Relaxed surfaces of MgTi2N4Li2 (R-3m)

Miller indices refer to the conventional cell with roughly a = 3.0 Å, c = 30.9 Å. A slab's termination, or an adsorbate's site, needn't be the most stable one. Unless it was free, the lattice is the bulk crystal's, which may come from another functional.

A (0001) slab (2 Li, 1 Mg, 4 N and 2 Ti atoms), relaxed in r2SCAN:
9
Lattice="3.0355 0 0 -1.5178 2.6289 0 0 0 23.6604" pbc="T T F"
Li 0 0 7.329
N 0 1.753 8.215
Ti 1.518 0.876 9.349
N 0 0 10.487
Mg 0 1.753 11.83
N 1.518 0.876 13.174
Ti 0 0 14.311
N 0 1.753 15.446
Li 1.518 0.876 16.332

A (10-17) slab (10 Li, 5 Mg, 20 N and 10 Ti atoms), relaxed in r2SCAN:
45
Lattice="3.0355 0 0 -1.5178 12.0495 0 0 0 25.2234" pbc="T T F"
Li 0 5.383 6.878
N 1.518 6.371 7.582
Ti 0 7.684 8.016
N 1.518 9.133 8.104
Mg 0 10.721 8.124
N 0 0.233 8.206
Ti 1.518 1.545 8.476
N 0 3.013 8.49
Li 1.518 4.28 8.552
Li 1.518 6.324 9.576
N 0 7.542 9.935
Ti 1.518 9.076 10.143
N 0 10.425 10.342
N 1.518 1.573 10.406
Mg 1.518 12.032 10.41
Ti 0 3.108 10.459
N 1.518 4.472 10.674
Li 0 5.673 11.048
Li 0 7.743 11.889
N 1.518 8.914 12.237
Ti 0 10.366 12.434
Mg 1.518 1.338 12.612
N 0 2.958 12.648
N 1.518 11.768 12.575
Ti 1.518 4.36 12.789
N 0 5.812 12.986
Li 1.518 6.983 13.335
Li 1.518 9.053 14.175
N 0 10.254 14.549
N 1.518 1.103 14.817
Mg 0 2.694 14.814
Ti 1.518 11.618 14.765
N 1.518 4.301 14.882
Ti 0 5.65 15.08
N 1.518 7.184 15.289
Li 0 8.402 15.648
Ti 1.518 1.132 16.747
Li 0 10.446 16.672
N 1.518 11.713 16.734
N 0 2.444 17.018
Mg 1.518 4.005 17.099
N 0 5.593 17.119
Ti 1.518 7.042 17.208
N 0 8.355 17.642
Li 1.518 9.343 18.345

A (1 0 -1 10) slab (12 Li, 6 Mg, 24 N and 12 Ti atoms), relaxed in r2SCAN:
54
Lattice="3.0355 0 0 0 13.5776 0 0 0 25.4062" pbc="T T F"
Li 1.518 3.755 7.267
Li 1.518 6.588 7.304
N 0 2.578 7.405
Ti 1.518 1.149 7.633
N 0 13.4 7.582
Mg 1.518 11.883 7.75
N 0 7.555 7.899
N 0 10.338 7.989
Ti 1.518 8.945 8.144
Li 0 5.698 9.213
Ti 0 3.03 9.321
N 1.518 4.387 9.255
N 1.518 1.506 9.536
Mg 0 13.542 9.804
Li 0 7.837 9.884
Ti 0 10.631 10.044
N 1.518 11.963 9.998
N 1.518 9.074 10.055
Ti 1.518 4.687 11.332
N 0 6.164 11.258
Li 1.518 7.388 11.394
N 0 3.292 11.473
Mg 1.518 1.696 11.721
Li 1.518 9.566 11.943
N 0 0.088 11.985
N 0 10.792 12.117
Ti 1.518 12.251 12.12
Ti 0 6.416 13.286
N 1.518 7.876 13.289
N 1.518 5.002 13.421
Li 0 9.102 13.463
Mg 0 3.394 13.685
N 1.518 1.798 13.933
Li 0 11.279 14.012
Ti 0 0.402 14.075
N 1.518 12.504 14.148
N 0 6.705 15.408
Ti 1.518 8.036 15.362
N 0 9.593 15.351
Li 1.518 10.831 15.522
Mg 1.518 5.125 15.602
N 0 3.584 15.87
Ti 1.518 2.06 16.085
N 0 0.703 16.152
Li 1.518 12.969 16.193
Ti 0 9.722 17.262
N 1.518 8.33 17.417
N 1.518 11.113 17.507
Mg 0 6.785 17.656
Ti 0 3.94 17.773
N 1.518 5.267 17.824
N 1.518 2.512 18.001
Li 0 1.335 18.14
Li 0 12.08 18.102
